Relaxed structures: amorphous SiO2/HfO2 with an oxide layer of 75% Ag and 25% Li

Each slab has the added oxide between SiO2 below and HfO2 above. Learned potentials melted, quenched and relaxed it. DFT then relaxed only its middle, for up to 12 steps.

A slab (Ag6Hf24Li2O100Si24), relaxed in r2SCAN:
156
Lattice="10.5 0 0 0 10.5 0 0 0 28" pbc="T T F"
O 7.549 8.555 5.207
O 10.416 8.448 5.344
O 9.002 6.321 5.389
O 5.518 10.246 5.552
O 6.22 2.295 5.739
Si 8.935 7.883 5.748
O 3.552 1.296 5.849
O 8.865 1.651 5.932
O 2.024 6.709 6.001
O 2.268 9.375 5.96
O 0.997 1.225 6.077
O 0.493 4.634 6.147
Si 5.123 1.172 6.229
O 8.237 4.099 6.198
Si 1.264 8.144 6.248
Si 6.49 9.203 6.286
Si 9.44 5.14 6.417
Si 2.34 0.419 6.483
Si 7.66 2.62 6.451
Si 10.136 1.412 6.902
Si 1.809 5.321 6.868
O 5.609 8.139 7.142
O 3.163 4.462 7.17
O 7.305 10.165 7.335
O 8.773 8.165 7.357
O 9.89 0.076 7.78
O 0.75 8.021 7.797
O 5.156 1.197 7.867
O 10.246 2.674 7.931
O 9.471 5.821 7.894
O 2.434 0.303 8.093
O 7.465 2.416 8.055
Si 8.641 9.618 8.059
O 1.423 5.681 8.42
O 5.323 3.706 8.567
Si 4.047 4.688 8.562
O 4.529 6.225 8.573
Si 0.167 6.698 8.593
Si 5.025 7.752 8.618
Si 6.013 2.256 8.764
O 3.753 8.69 9.034
Si 2.882 10.01 9.441
Li 8.315 4.617 9.457
Si 10.256 2.553 9.629
O 8.256 9.586 9.628
O 6.294 7.724 9.651
O 3.344 4.447 9.986
O 10.289 7.125 10.08
O 8.799 2.928 10.152
O 1.541 9.489 10.221
O 3.617 0.626 10.342
O 0.12 1.095 10.257
O 6.284 1.811 10.261
O 0.826 3.554 10.29
Si 6.919 9.008 10.449
Li 8.156 1.189 10.48
O 5.754 10.039 10.5
O 8.423 5.674 11.006
Si 5.028 1.004 11.121
Si 0.664 10.417 11.25
Si 3.701 3.999 11.503
Si 9.759 6.434 11.477
O 4.474 2.623 11.559
Ag 6.481 5.678 11.644
Si 0.841 3.9 11.891
O 7.49 8.575 11.88
O 9.778 9.903 11.94
O 0.394 5.447 12.024
O 4.554 5.217 12.258
O 1.728 0.186 12.431
Ag 8.229 3.505 12.367
O 2.365 3.891 12.396
O 5.344 0.609 12.661
O 9.607 7.451 12.719
O 10.399 2.945 12.785
Si 8.83 8.874 12.79
Ag 5.77 3.773 13.572
Si 2.115 0.069 14.024
Ag 4.476 6.211 14.22
O 8.374 9.313 14.247
O 2.851 1.51 14.33
Hf 4.827 0.794 14.534
O 3.385 9.566 14.6
Ag 10.28 3.677 14.716
O 6.302 2.219 14.813
O 0.8 10.099 14.786
O 5.74 9.743 15.473
Ag 1.899 2.469 16.131
O 4.818 7.058 16.114
Hf 7.601 9.532 16.103
O 2.076 7.852 16.38
Hf 3.93 8.834 16.354
O 9.469 0.013 16.499
O 4.513 1.395 16.507
O 10.347 4.63 16.543
O 4.935 4.313 16.665
O 7.4 7.61 16.657
Hf 0.687 9.447 16.668
Hf 6.164 2.593 16.809
O 10.038 7.725 16.787
O 7.53 4.123 16.995
Hf 0.96 6.24 17.027
O 7.347 1.072 17.213
Hf 6.244 5.92 17.196
O 2.357 10.378 17.175
O 2.442 5.534 17.966
O 4.604 9.538 18.118
O 2.556 2.594 18.243
Hf 9.134 4.364 18.221
Hf 8.959 0.621 18.347
Hf 3.723 0.884 18.292
Hf 3.772 4.215 18.358
Hf 8.776 7.716 18.379
O 7.797 9.418 18.376
O 9.789 2.501 18.633
O 7.819 5.978 18.602
O 10.376 6.03 18.743
O 10.411 9.568 18.727
O 5.205 2.48 18.753
O 5.163 5.807 18.799
O 3.924 0.738 20.424
O 9.174 0.737 20.416
O 3.918 4.241 20.426
O 9.171 4.245 20.416
O 3.92 7.738 20.426
O 9.171 7.737 20.416
O 1.201 0.734 20.615
O 6.448 0.736 20.617
O 1.198 4.233 20.618
O 6.445 4.237 20.621
O 1.198 7.733 20.62
O 6.447 7.736 20.622
Hf 0.088 2.482 20.9
Hf 5.336 2.485 20.91
Hf 0.085 5.983 20.903
Hf 5.333 5.987 20.911
Hf 0.088 9.482 20.901
Hf 5.337 9.486 20.909
Hf 2.671 0.732 22.008
Hf 7.925 0.735 22.002
Hf 2.669 4.232 22.01
Hf 7.923 4.236 22.004
Hf 2.67 7.732 22.01
Hf 7.924 7.734 22.005
O 1.524 2.481 22.431
O 3.966 2.486 22.381
O 6.779 2.485 22.431
O 9.218 2.488 22.37
O 1.523 5.981 22.433
O 3.964 5.987 22.384
O 6.777 5.986 22.434
O 9.217 5.988 22.377
O 1.524 9.484 22.432
O 3.966 9.485 22.381
O 6.778 9.487 22.432
O 9.219 9.485 22.372

A slab (Ag6Hf24Li2O100Si24), relaxed in r2SCAN:
156
Lattice="10.5 0 0 0 10.5 0 0 0 28" pbc="T T F"
O 5.884 4.93 5.188
O 6.747 2.186 5.274
O 7.482 9.965 5.34
O 4.007 6.961 5.472
O 6.456 7.503 5.486
O 4.28 2.982 5.637
O 2.08 8.963 5.68
O 2.395 1.121 5.756
Si 5.82 3.424 5.844
O 1.711 3.65 5.84
O 1.597 6.34 5.809
Si 5.43 6.338 5.915
Si 7.099 0.85 6.14
Si 2.645 7.499 6.162
O 8.898 7.745 6.198
Si 7.484 8.54 6.152
Si 2.865 2.581 6.277
O 9.919 5.189 6.259
Si 1.023 4.974 6.451
Si 1.762 10.338 6.511
O 0.201 0.15 6.84
O 5.765 0.5 7.04
Si 9.241 6.435 7.089
O 8.332 1.097 7.16
O 6.34 3.605 7.385
O 5.428 6.012 7.53
O 7.07 8.876 7.7
O 7.943 5.783 7.78
O 2.886 7.628 7.766
O 3.097 2.569 7.876
Si 9.657 0.679 7.97
O 2.472 10.2 7.954
O 1.308 4.886 8.053
Si 6.574 5.019 8.167
O 10.321 6.966 8.21
Si 6.027 9.979 8.29
Si 3.154 8.936 8.688
O 10.076 2.051 8.765
O 4.735 9.194 8.818
Si 0.433 5.705 9.152
O 9.475 10.272 9.308
O 6.467 0.422 9.533
Si 3.137 2.872 9.463
O 6.592 4.846 9.753
O 10.118 4.446 9.88
Si 0.055 2.879 10.008
O 3.541 4.335 10.034
O 4.156 1.778 10.116
O 1.669 2.637 10.184
O 2.636 8.573 10.151
O 1.177 6.379 10.359
Si 5.643 1.278 10.643
Si 9.804 0.257 10.86
O 6.541 2.565 11.013
Si 2.164 7.376 11.125
O 0.896 10.484 11.134
O 9.792 1.962 11.154
Si 6.551 4.17 11.237
Si 3.662 4.874 11.623
O 3.386 6.48 11.643
O 5.384 0.344 11.917
O 8.884 9.995 11.88
O 5.224 4.669 11.979
Li 2.507 2.269 12.057
O 7.783 4.536 12.213
O 1.298 8.111 12.282
Si 1.442 9.733 12.473
O 2.729 4.056 12.63
O 2.984 10.075 12.626
O 8.376 7.075 12.678
Ag 10.243 3.144 13.067
Si 4.322 0.329 13.156
Si 8.338 5.609 13.325
O 3.808 1.837 13.407
Hf 9.146 8.729 13.483
O 0.458 10.07 13.704
O 9.812 5.087 13.829
O 4.917 10.153 14.432
O 7.78 9.438 14.586
Hf 3.386 3.33 14.723
Ag 0.83 1.416 14.817
O 7.606 5.617 14.763
O 10.105 7.636 14.84
O 4.54 4.843 14.876
O 5.107 7.409 15.07
Ag 2.995 6.689 15.383
Hf 6.147 9.013 15.55
Ag 6.568 1.95 15.599
O 1.611 3.232 15.658
Hf 9.884 5.909 15.824
Ag 1.289 8.834 15.82
Hf 5.915 5.804 15.993
O 4.408 2.515 16.262
O 1.236 5.734 16.473
O 6.024 0.057 16.844
O 0.92 0.318 16.753
O 6.964 7.469 16.8
Ag 3.114 0.732 16.875
O 6.758 3.873 16.889
O 9.58 4.209 17.142
O 9.66 7.072 17.507
O 2.832 7.822 17.489
Hf 1.157 3.804 17.714
O 4.865 5.505 17.721
Hf 4.821 3.551 18.062
O 8.604 1.644 18.167
O 2.951 3.293 18.212
Hf 1.149 7.258 18.215
O 8.666 9.57 18.177
Hf 10.305 0.348 18.373
Hf 8.109 3.694 18.359
Hf 7.056 0.29 18.476
Hf 7.95 7.556 18.536
Li 4.305 7.281 18.568
O 0.641 2.171 18.85
O 6.204 2.214 18.916
O 7.513 5.578 18.919
O 1.111 5.412 18.981
O 6.37 8.915 18.995
O 0.757 9.103 18.96
O 4.723 7.314 20.548
O 9.972 7.313 20.55
O 4.725 0.324 20.552
O 9.974 0.327 20.55
O 4.721 3.813 20.554
O 9.97 3.814 20.56
O 1.998 0.317 20.741
O 7.248 0.32 20.748
O 1.994 7.311 20.738
O 7.246 7.318 20.745
O 1.995 3.813 20.754
O 7.246 3.817 20.757
Hf 0.879 2.064 21.04
Hf 6.13 2.068 21.042
Hf 0.878 5.561 21.039
Hf 6.13 5.566 21.037
Hf 0.883 9.065 21.027
Hf 6.133 9.069 21.035
Hf 3.464 0.314 22.131
Hf 8.718 0.318 22.135
Hf 3.466 3.812 22.137
Hf 8.714 3.816 22.143
Hf 3.463 7.311 22.127
Hf 8.714 7.317 22.132
O 4.754 2.066 22.511
O 10.006 2.064 22.514
O 4.754 5.565 22.503
O 10.005 5.569 22.511
O 4.754 9.065 22.499
O 10.006 9.069 22.494
O 2.315 2.06 22.566
O 7.567 2.067 22.571
O 2.316 5.567 22.563
O 7.565 5.572 22.565
O 2.316 9.062 22.552
O 7.567 9.067 22.563

A slab (Ag6Hf24Li2O100Si24), relaxed in r2SCAN:
156
Lattice="10.5 0 0 0 10.5 0 0 0 28" pbc="T T F"
O 0.84 8.941 5.002
O 9.098 7.178 5.244
O 5.346 7.885 5.321
O 3.725 9.862 5.265
O 8.989 4.465 5.507
O 6.382 10.398 5.456
O 1.665 0.791 5.569
O 8.192 1.866 5.662
O 2.261 3.598 5.733
O 4.191 5.452 5.697
O 6.791 5.821 5.722
Si 2.143 9.735 5.706
Si 9.937 8.491 5.781
Si 5.168 9.394 5.889
O 8.937 9.77 5.871
Si 8.383 5.905 5.991
Si 5.375 6.476 6.12
Si 7.77 0.373 6.17
Si 1.586 2.216 6.331
Si 9.028 3.075 6.358
O 0.037 2.566 6.537
Si 2.922 4.879 6.525
O 1.899 6.135 6.764
O 2.336 8.826 7.067
O 10.449 7.977 7.236
Si 1.474 7.513 7.544
O 5.347 9.317 7.517
O 8.534 5.994 7.616
O 2.355 1.893 7.717
O 5.153 6.781 7.717
O 7.542 0.557 7.765
O 8.458 3.424 7.856
O 3.437 4.273 7.956
Si 5.214 8.133 8.632
Si 8.52 4.809 8.727
Si 2.932 2.97 8.771
O 1.633 7.192 9.122
Si 7.52 10.037 9.113
O 10.016 4.965 9.342
O 6.621 8.664 9.33
O 3.953 8.289 9.552
O 1.762 3.659 9.661
O 3.863 2.115 9.764
O 8.966 9.427 9.816
O 7.496 4.986 9.96
O 7.439 0.631 10.34
Si 2.728 7.5 10.269
Si 0.552 4.39 10.451
Ag 9.928 7.357 10.756
O 3.447 6.292 11.05
Si 8.733 10.451 11.121
O 10.282 3.179 11.236
Si 3.613 1.646 11.308
O 2.103 8.585 11.293
O 10.158 0.63 11.385
O 0.925 5.52 11.516
Si 7.25 5.472 11.531
O 6.029 6.535 11.457
O 3.885 0.079 11.575
O 2.056 1.85 11.717
Si 0.451 1.914 11.995
O 4.679 2.534 12.116
O 8.536 6.166 12.224
Si 4.603 6.642 12.221
Si 3.199 9.299 12.297
O 6.745 4.198 12.406
O 8.161 9.849 12.546
O 4.376 8.229 12.57
Li 2.458 5.223 12.716
O 7.249 1.75 12.772
Si 6.051 2.844 12.929
Ag 10.021 4.822 13.432
O 4.309 5.677 13.408
Si 7.397 0.368 13.599
O 0.19 2.046 13.557
O 2.363 9.643 13.622
Ag 9.287 7.542 13.907
O 5.955 0.002 14.217
O 2.173 4.114 14.207
O 5.58 2.788 14.481
Li 4.045 4.258 14.472
O 8.333 0.56 14.903
Hf 1.189 2.82 15.123
O 3.166 1.489 15.363
Hf 2.293 10.198 15.477
Hf 5.167 1.096 15.693
O 9.958 3.97 15.734
O 10.134 8.596 15.702
O 0.642 0.848 15.868
O 4.141 9.671 16.149
Ag 7.993 3.114 16.241
Hf 9.484 10.434 16.328
O 5.97 2.461 16.988
O 1.549 3.293 17.12
O 1.265 6.328 17.102
O 6.195 6.77 17.241
O 6.454 10.119 17.244
O 1.62 9.418 17.259
Hf 5.289 8.532 17.444
Hf 0.171 4.813 17.471
Hf 0.211 7.937 17.673
O 8.769 1.083 17.887
O 9.071 9.084 18.029
O 9.215 6.208 18.096
O 3.699 1.348 18.639
Hf 5.384 2.858 18.791
O 3.804 4.056 18.814
Hf 7.335 6.385 18.795
O 3.913 8.596 18.804
Hf 2.23 2.826 18.92
Ag 3.358 6.29 18.907
Hf 7.629 10.224 18.896
Hf 2.47 9.998 19.018
Ag 9.098 2.798 19.192
O 6.496 4.62 19.327
O 6.621 8.282 19.313
O 1.184 1.114 19.449
O 0.776 4.348 19.368
O 1.088 8.392 19.444
O 6.389 1.231 19.516
O 2.404 2.935 21.083
O 7.652 2.946 21.075
O 2.406 6.441 21.081
O 7.656 6.432 21.074
O 2.402 9.937 21.082
O 7.65 9.934 21.074
O 5.126 2.939 21.269
O 10.378 2.939 21.269
O 5.129 6.438 21.267
O 10.381 6.44 21.274
O 5.125 9.939 21.27
O 10.376 9.939 21.268
Hf 0.995 1.189 21.565
Hf 6.242 1.189 21.557
Hf 0.998 4.689 21.565
Hf 6.249 4.689 21.56
Hf 0.997 8.19 21.567
Hf 6.245 8.189 21.557
Hf 3.664 2.937 22.665
Hf 8.911 2.938 22.659
Hf 3.666 6.437 22.663
Hf 8.91 6.436 22.661
Hf 3.66 9.937 22.666
Hf 8.909 9.937 22.658
O 2.369 1.187 23.037
O 7.619 1.19 23.023
O 2.375 4.69 23.035
O 7.622 4.69 23.036
O 2.372 8.19 23.038
O 7.62 8.186 23.026
O 4.812 1.188 23.089
O 10.059 1.188 23.087
O 4.816 4.688 23.087
O 10.063 4.686 23.089
O 4.814 8.187 23.086
O 10.061 8.19 23.09

A slab (Ag6Hf24Li2O100Si24), relaxed in r2SCAN:
156
Lattice="10.5 0 0 0 10.5 0 0 0 28" pbc="T T F"
O 9.739 0.756 5.037
O 1.187 9.284 5.167
O 8.251 6.157 5.449
O 9.006 8.667 5.365
O 8.738 3.546 5.464
Si 10.173 9.781 5.624
O 2.245 6.961 5.824
O 3.973 8.956 5.766
O 6.047 0.08 5.882
Si 9.345 2.083 5.948
O 5.645 2.652 5.974
O 3.972 4.904 5.973
O 6.487 8.022 6.035
Si 2.411 8.58 6.039
Si 8.047 7.609 6.162
Si 8.325 4.835 6.386
Si 5.438 9.182 6.442
O 3.032 2.526 6.492
O 0.265 2.458 6.614
Si 4.377 3.445 6.606
Si 6.451 1.424 6.686
O 8.058 1.578 6.808
Si 2.793 5.747 6.752
Si 1.647 2.975 7.246
O 1.712 4.614 7.224
O 6.914 4.845 7.233
O 10.213 9.863 7.245
O 9.506 5.06 7.498
O 2.159 9.079 7.575
O 8.411 7.379 7.771
O 3.34 6.514 8.065
O 5.422 9.258 8.085
O 5.941 1.275 8.219
O 4.755 3.789 8.166
O 0.404 7.352 8.168
Si 0.667 8.96 8.188
Si 9.608 6.411 8.397
Si 6.05 4.673 8.614
O 1.731 2.239 8.676
Si 6.091 10.364 9.078
O 5.652 6.092 9.261
O 7.618 10.057 9.437
Si 4.1 6.571 9.464
O 6.949 3.728 9.583
O 0.534 9.509 9.687
Ag 9.017 1.172 9.903
O 9.407 6.035 9.943
O 3.909 8.04 10.019
Si 1.383 2.712 10.254
O 0.129 3.77 10.428
O 3.438 5.488 10.445
O 5.199 10.309 10.447
O 0.733 1.347 10.884
Si 4.076 9.284 11.027
O 2.72 10.174 11.022
Si 1.13 10.259 10.992
O 2.702 3.162 11.108
Si 9.658 4.933 11.131
Si 6.89 3.527 11.193
Si 3.759 4.358 11.542
O 5.337 3.902 11.573
Ag 7.784 9.58 11.572
O 7.309 2.034 11.708
O 8.159 4.456 11.673
O 0.396 9.646 12.279
O 10.284 5.61 12.43
Ag 0.172 7.61 12.4
O 4.346 8.628 12.464
O 3.455 5.107 12.941
Si 7.475 1.512 13.313
O 7.301 10.425 13.501
Ag 2.73 7.563 13.656
Li 8.85 5.751 13.798
O 8.865 2.011 13.959
O 6.282 2.415 13.964
Ag 4.421 9.977 13.987
Ag 0.581 0.158 14.094
Si 3.595 4.986 14.577
O 3.987 3.421 14.725
Li 7.565 9.142 15.046
Si 5.186 2.429 15.134
O 2.145 5.532 15.116
O 8.24 7.286 15.108
O 9.112 4.644 15.276
O 4.706 5.939 15.277
O 4.549 0.959 15.376
O 0.673 1.411 15.735
Hf 9.588 2.77 15.683
O 5.859 2.65 16.593
Hf 8.613 6.155 16.551
O 0.452 3.792 16.898
O 0.077 9.429 16.959
O 6.593 9.995 16.988
Hf 1.646 5.413 17.087
O 3.363 9.723 17.085
O 3.477 4.386 17.168
O 6.878 5.146 17.172
Hf 1.47 0.356 17.277
Hf 4.953 5.833 17.297
Hf 4.972 0.662 17.404
O 8.599 2.548 17.405
O 0.047 6.607 17.453
O 3.091 1.629 17.745
O 2.966 6.8 17.821
O 8.287 7.52 18.088
O 5.379 7.535 18.22
Hf 6.917 3.441 18.392
Hf 10.152 8.45 18.54
O 0.52 1.429 18.606
Hf 3.49 8.523 18.648
Hf 6.931 8.889 18.592
Hf 10.307 3.201 18.721
Hf 3.591 3.201 18.762
O 5.388 2.065 18.892
O 1.638 4.316 19.103
O 5.176 4.618 19.081
O 1.619 9.386 19.089
O 8.615 4.347 19.192
O 8.691 9.763 19.193
O 5.065 9.874 19.161
O 3.395 3.286 20.808
O 6.883 3.284 20.811
O 10.37 3.285 20.806
O 3.405 8.538 20.801
O 6.895 8.535 20.806
O 10.385 8.536 20.804
O 3.391 0.565 20.995
O 6.889 0.565 21.003
O 10.386 0.564 20.997
O 3.393 5.813 21.005
O 6.889 5.814 21.01
O 10.388 5.811 21.004
Hf 1.638 4.705 21.288
Hf 5.141 4.7 21.297
Hf 8.635 4.699 21.294
Hf 8.637 9.95 21.287
Hf 1.639 9.954 21.281
Hf 5.141 9.95 21.285
Hf 3.387 2.036 22.389
Hf 6.885 2.037 22.396
Hf 10.382 2.037 22.389
Hf 3.396 7.291 22.389
Hf 6.894 7.29 22.396
Hf 10.391 7.289 22.39
O 1.636 0.896 22.807
O 5.133 0.89 22.812
O 8.638 0.891 22.814
O 1.63 3.335 22.756
O 5.135 3.333 22.774
O 8.629 3.334 22.772
O 1.642 6.149 22.813
O 5.14 6.145 22.821
O 8.644 6.143 22.818
O 1.646 8.589 22.753
O 5.146 8.587 22.764
O 8.642 8.586 22.767

A slab (Ag6Hf24Li2O100Si24), relaxed in r2SCAN:
156
Lattice="10.5 0 0 0 10.5 0 0 0 28" pbc="T T F"
O 8.508 2.124 5.304
O 8 7.351 5.315
O 0.157 7.94 5.272
O 2.84 7.321 5.355
O 0.565 1.267 5.459
O 5.884 2.443 5.544
O 5.411 6.386 5.519
O 2.162 9.77 5.469
O 3.276 1.653 5.675
O 7.429 4.682 5.673
O 9.048 9.944 5.67
Si 9.534 1 5.937
Si 1.643 8.293 5.852
Si 9.2 8.319 5.921
Si 7.337 3.072 5.978
Si 6.974 6.236 5.991
Si 1.981 0.748 6.084
Si 3.934 6.487 6.214
O 3.195 5.057 6.439
Si 4.66 1.943 6.494
O 4.979 0.571 7.309
O 1.437 8.235 7.449
O 9.583 1.3 7.541
O 9.196 7.953 7.524
O 7.467 2.858 7.586
O 4.41 3.12 7.583
O 7.012 6.582 7.592
O 1.915 0.639 7.73
Si 3.121 4.091 7.727
O 4.149 7.168 7.655
O 1.792 3.168 7.859
O 7.395 0.229 8.156
Si 8.22 1.629 8.344
Si 5.835 0.018 8.562
Si 8.152 7.243 8.553
Si 1.863 1.843 8.821
O 5.523 8.977 8.813
Si 4.508 7.774 9.073
Si 1.627 8.219 9.076
O 3.183 4.859 9.163
O 8.469 6.016 9.598
O 1.387 6.703 9.614
O 7.843 8.435 9.61
O 3.152 8.503 9.593
O 0.564 1.832 9.733
O 3.097 1.799 9.842
O 8.491 2.186 9.817
O 5.788 0.872 9.925
O 5.141 6.538 9.93
O 0.618 9.167 9.909
Si 2.18 5.5 10.323
Si 9.797 1.818 10.688
Si 4.842 5.129 10.803
O 0.993 4.579 10.858
O 4.583 3.505 11.084
O 6.488 4.872 11.135
Si 7.882 5.756 11.104
O 9.578 0.349 11.207
Si 7.75 8.531 11.225
Si 3.592 2.188 11.356
O 3.379 5.71 11.439
Si 10.485 9.535 11.388
Si 5.969 0.577 11.525
O 6.575 9.548 11.667
O 7.267 7.095 11.811
O 9.261 8.547 11.79
O 9.962 2.797 11.943
O 4.424 0.905 11.972
O 9.13 5.214 11.955
Si 10.483 4.324 12.11
Li 6.591 3.325 12.284
O 6.916 1.495 12.406
O 2.422 2.543 12.367
O 1.011 9.759 12.56
O 0.765 4.481 13.503
Ag 5.612 7.215 13.455
Ag 2.492 8.716 13.482
O 7.479 3.725 13.849
Ag 8.796 1.748 13.906
Ag 2.164 6.028 14.031
Hf 1.983 2.866 14.326
Ag 6.125 1.406 14.542
O 3.752 7.457 14.552
Ag 10.396 9.968 14.721
O 0.347 1.825 14.793
O 3.805 2.428 14.85
O 6.97 6.48 15.104
Hf 7.456 4.58 15.491
O 1.733 3.85 16.22
O 9.228 8.804 16.204
O 5.748 3.869 16.376
O 9.053 3.61 16.492
O 1.89 6.483 16.458
O 5.544 8.521 16.485
O 1.967 9.02 16.485
O 5.74 0.924 16.648
O 9.164 6.291 16.572
Hf 3.61 7.709 16.593
Hf 7.524 7.73 16.639
O 2.191 1.432 16.711
Hf 0.275 2.368 16.832
Hf 4.134 2.184 16.862
Hf 0.282 7.617 17.006
O 3.988 6.051 17.725
O 0.099 0.77 17.913
Hf 2.058 5.005 17.913
O 7.131 6.151 17.893
Hf 5.48 9.944 18.021
Hf 5.64 4.845 18.143
Hf 9.091 4.912 18.118
Hf 1.963 10.35 18.053
O 3.87 0.758 18.33
Li 9.234 9.992 18.318
O 3.821 3.582 18.4
O 0.366 6.089 18.398
O 3.78 8.764 18.43
O 7.292 8.964 18.395
O 0.362 3.602 18.479
O 7.363 3.724 18.615
O 0.441 8.799 18.566
O 2.087 4.767 20.182
O 5.584 4.774 20.179
O 9.085 4.768 20.177
O 2.088 10.016 20.181
O 5.585 10.023 20.177
O 9.082 10.019 20.178
O 2.085 2.238 20.373
O 5.584 2.246 20.372
O 9.086 2.241 20.373
O 2.084 7.488 20.375
O 5.585 7.496 20.378
O 9.085 7.491 20.368
Hf 0.336 3.355 20.663
Hf 3.834 3.359 20.663
Hf 7.335 3.36 20.66
Hf 0.335 8.605 20.66
Hf 3.833 8.608 20.665
Hf 7.335 8.61 20.661
Hf 2.084 0.769 21.765
Hf 5.584 0.773 21.761
Hf 9.083 0.77 21.763
Hf 2.084 6.019 21.766
Hf 5.584 6.022 21.766
Hf 9.084 6.021 21.76
O 0.334 4.725 22.134
O 3.836 4.727 22.138
O 7.335 4.727 22.134
O 0.333 9.975 22.132
O 3.836 9.977 22.138
O 7.335 9.977 22.136
O 0.334 1.917 22.192
O 3.834 1.918 22.189
O 7.333 1.92 22.186
O 0.332 7.168 22.189
O 3.832 7.168 22.193
O 7.338 7.17 22.188

A slab (Ag6Hf24Li2O100Si24), relaxed in r2SCAN:
156
Lattice="10.5 0 0 0 10.5 0 0 0 28" pbc="T T F"
O 2.934 7.616 5.037
O 2.021 5.082 5.19
O 2.283 10.496 5.405
O 10.009 3.853 5.556
O 4.697 5.555 5.595
Si 3.159 6.142 5.721
O 1.854 2.555 5.81
O 7.084 4.106 5.811
Si 2.674 8.983 5.919
Si 1.091 3.98 5.989
O 6.705 0.15 6.169
Si 2.622 1.268 6.389
O 4.266 1.364 6.376
Si 8.585 3.684 6.402
O 9.384 10.019 6.365
Si 6.032 5.204 6.485
O 4.204 9.258 6.496
O 8.49 2.088 6.746
O 6.965 6.523 6.738
Si 5.177 0.056 6.775
O 1.292 8.655 6.75
Si 8.154 0.487 6.897
O 9.471 7.399 6.969
Si 10.236 8.835 7.161
O 2.877 6.383 7.308
O 1.141 4.42 7.555
O 8.774 4.814 7.582
Si 8.352 6.4 7.601
O 2.164 1.002 7.948
O 5.543 4.683 7.958
O 5.476 10.496 8.338
Si 2.068 5.465 8.371
O 8.065 0.122 8.475
O 10.206 9.215 8.742
O 8.13 7.038 9.096
Li 7.101 9.197 9.079
O 3.211 4.723 9.25
Si 4.814 4.76 9.389
O 1.065 6.215 9.365
Si 2.09 0.652 9.53
O 3.165 9.912 9.698
Si 9.477 10.449 9.684
Si 4.761 10.087 9.801
O 0.643 0.374 10.108
O 5.154 3.325 10.13
O 5.368 6.052 10.142
Ag 7.208 2.392 10.153
O 5.523 8.711 10.228
O 8.996 1.374 10.347
O 2.766 1.943 10.305
Si 8.572 7.652 10.573
O 8.606 9.282 10.582
O 5.068 0.837 10.811
Ag 10.153 3.048 10.924
Si 4.212 2.232 10.97
Si 0.876 6.29 10.996
O 9.932 7.08 11.175
Si 5.693 7.297 11.151
O 7.293 7.241 11.489
O 2.125 7.027 11.624
O 0.588 4.836 11.691
O 4.034 2.877 12.423
O 4.811 7.202 12.44
O 0.162 1.68 12.963
Ag 1.793 0.405 13.075
Ag 9.582 5.05 13.216
O 3.41 9.616 13.25
Ag 10.055 9.065 13.309
Hf 3.039 7.476 13.403
O 8.469 0.041 13.725
Ag 1.63 3.608 13.675
O 8.415 2.684 13.773
O 4.853 1.085 14.03
Si 9.425 1.414 13.952
Si 4.666 2.65 13.952
O 6.03 3.53 14.022
O 1.059 7.817 13.995
O 6.062 9.453 14.203
Si 4.509 9.957 14.474
O 2.574 5.774 14.55
Si 7.47 3.601 14.735
O 8.094 5.112 14.76
Si 7.443 9.87 14.908
O 3.686 3.309 15.031
O 4.048 8.22 15.076
Li 7.175 6.775 15.3
Hf 0.819 6.415 15.377
O 9.934 1.31 15.46
O 8.082 8.483 15.495
O 4.075 10.426 16.035
O 7.276 0.46 16.081
O 7.511 3.181 16.306
Hf 3.349 4.474 16.727
O 9.713 6.42 16.736
O 1.663 7.52 16.716
O 1.354 5.034 16.826
Hf 8.784 1.403 17.039
O 2.117 2.692 16.961
Hf 3.462 8.465 16.996
O 9.823 3.172 17.204
O 4.345 6.217 17.178
O 7.255 6.47 17.344
O 9.555 9.988 17.281
Hf 3.331 1.207 17.429
Hf 8.554 4.747 17.426
Hf 8.706 8.154 17.473
O 2.152 9.96 17.548
O 4.603 3.189 17.808
O 5.151 8.773 18.074
Hf 0.877 3.223 18.505
Hf 1.131 6.447 18.495
Hf 5.725 6.841 18.642
O 10.418 8.075 18.673
Hf 0.472 10.085 18.777
O 2.403 4.654 18.866
O 9.672 1.288 19.019
O 1.829 1.36 18.996
O 7.468 4.07 18.98
O 10.042 4.919 18.988
O 2.859 7.658 18.972
O 7.513 8.705 18.997
O 4.44 0.885 19.053
Hf 5.633 3.224 19.569
O 6.795 1.473 19.844
O 4.912 5.247 19.816
Hf 5.789 9.935 19.779
O 7.259 6.447 20.205
O 5.253 7.943 20.463
O 1.726 9.751 20.461
O 1.361 3.107 20.587
O 1.58 6.367 20.601
O 9.737 9.726 20.585
Hf 2.937 1.115 20.723
Hf 8.576 4.795 20.841
O 9.622 6.585 20.839
Hf 8.543 0.972 20.875
O 3.986 2.933 20.876
Hf 2.88 4.728 20.901
Hf 3.168 8.152 20.91
O 9.232 2.891 21.08
O 4.164 10.075 21.148
Hf 8.239 8.094 21.246
O 7.236 9.888 21.244
O 6.667 4.307 21.621
Hf 5.794 6.171 21.7
O 3.798 6.318 21.961
Hf 0.544 9.824 22.174
Hf 0.368 2.939 22.281
Hf 0.483 6.477 22.3
O 1.756 1.156 22.386
O 1.837 8.203 22.54
O 9.752 0.974 22.568
O 1.749 4.582 22.609
O 9.773 4.765 22.621
O 7.069 7.298 22.651
O 9.81 8.235 22.725
